Relaxed crystal structures

BaGd2PtO5 (P4/mbm), relaxed in PBE:
{"group": "P4/mbm", "cell": {"a": 6.671, "c": 5.944}, "sites": [["Ba", "2a", 0, 0, 0], ["Gd", "4h", 0.1756, 0.6756, 0.5], ["Pt", "2d", 0, 0.5, 0], ["O", "2b", 0, 0, 0.5], ["O", "8k", 0.36, 0.86, 0.2573]]}

Gd2Be2O4Te (C222), relaxed in PBE:
{"group": "C222", "cell": {"a": 17.155, "b": 3.825, "c": 3.887}, "sites": [["Te", "2a", 0, 0, 0], ["Gd", "4f", 0.6191, 0, 0.5], ["O", "4f", 0.1938, 0, 0.5], ["O", "4e", 0.691, 0, 0], ["Be", "4k", 0.25, 0.25, 0.7843]]}

Gd2HfO4Te (P4/mmm), relaxed in PBE:
{"group": "P4/mmm", "cell": {"a": 3.797, "c": 9.022}, "sites": [["Hf", "1a", 0, 0, 0], ["O", "4i", 0, 0.5, 0.1377], ["Gd", "2h", 0.5, 0.5, 0.272], ["Te", "1b", 0, 0, 0.5]]}

Gd3ScO6 (R-3), relaxed in PBE:
{"group": "R-3", "cell": {"a": 9.627, "c": 11.145}, "sites": [["Sc", "3a", 0, 0, 0], ["Sc", "3b", 0, 0, 0.5], ["Gd", "18f", 0.0408, 0.2667, 0.206], ["O", "18f", 0.0285, 0.2078, 0.404], ["O", "18f", 0.1845, 0.1569, 0.1189]]}

GdY2ScO6 (P-1), relaxed in PBE:
{"group": "P-1", "cell": {"a": 6.641, "b": 6.619, "c": 6.615, "alpha": 92.06, "beta": 92.03, "gamma": 91.96}, "sites": [["Sc", "1a", 0, 0, 0], ["Sc", "1h", 0.5, 0.5, 0.5], ["Gd", "2i", 0.247, 0.4315, 0.9388], ["Y", "2i", 0.9385, 0.2466, 0.433], ["Y", "2i", 0.4314, 0.9407, 0.2476], ["O", "2i", 0.4316, 0.5887, 0.1959], ["O", "2i", 0.194, 0.4322, 0.5802], ["O", "2i", 0.585, 0.1937, 0.4306], ["O", "2i", 0.3059, 0.0883, 0.9617], ["O", "2i", 0.9637, 0.3038, 0.0959], ["O", "2i", 0.0931, 0.962, 0.3061]]}

GdLu2ScO6 (P-1), relaxed in PBE:
{"group": "P-1", "cell": {"a": 6.593, "b": 6.542, "c": 6.541, "alpha": 92.04, "beta": 91.95, "gamma": 91.91}, "sites": [["Sc", "1a", 0, 0, 0], ["Sc", "1h", 0.5, 0.5, 0.5], ["Gd", "2i", 0.2473, 0.4314, 0.9382], ["Lu", "2i", 0.9384, 0.2465, 0.4338], ["Lu", "2i", 0.4307, 0.9424, 0.248], ["O", "2i", 0.4308, 0.5948, 0.1959], ["O", "2i", 0.1916, 0.4313, 0.5765], ["O", "2i", 0.5868, 0.1914, 0.4277], ["O", "2i", 0.3084, 0.0854, 0.9622], ["O", "2i", 0.966, 0.3045, 0.1011], ["O", "2i", 0.0949, 0.962, 0.3086]]}

GdY2AuO4 (P4/mmm), relaxed in PBE:
{"group": "P4/mmm", "cell": {"a": 3.942, "c": 9.025}, "sites": [["Gd", "1a", 0, 0, 0], ["O", "4i", 0, 0.5, 0.1567], ["Y", "2h", 0.5, 0.5, 0.2577], ["Au", "1b", 0, 0, 0.5]]}

GdY3O6 (P-1), relaxed in PBE:
{"group": "P-1", "cell": {"a": 6.776, "b": 6.746, "c": 6.745, "alpha": 91.56, "beta": 91.49, "gamma": 91.51}, "sites": [["Y", "1a", 0, 0, 0], ["Y", "1h", 0.5, 0.5, 0.5], ["Gd", "2i", 0.2485, 0.4365, 0.9439], ["Y", "2i", 0.9436, 0.2481, 0.4377], ["Y", "2i", 0.4361, 0.9455, 0.2488], ["O", "2i", 0.4297, 0.5985, 0.1862], ["O", "2i", 0.1844, 0.4305, 0.5899], ["O", "2i", 0.5943, 0.1844, 0.429], ["O", "2i", 0.3169, 0.0973, 0.9685], ["O", "2i", 0.9708, 0.3157, 0.105], ["O", "2i", 0.1019, 0.9691, 0.3173]]}
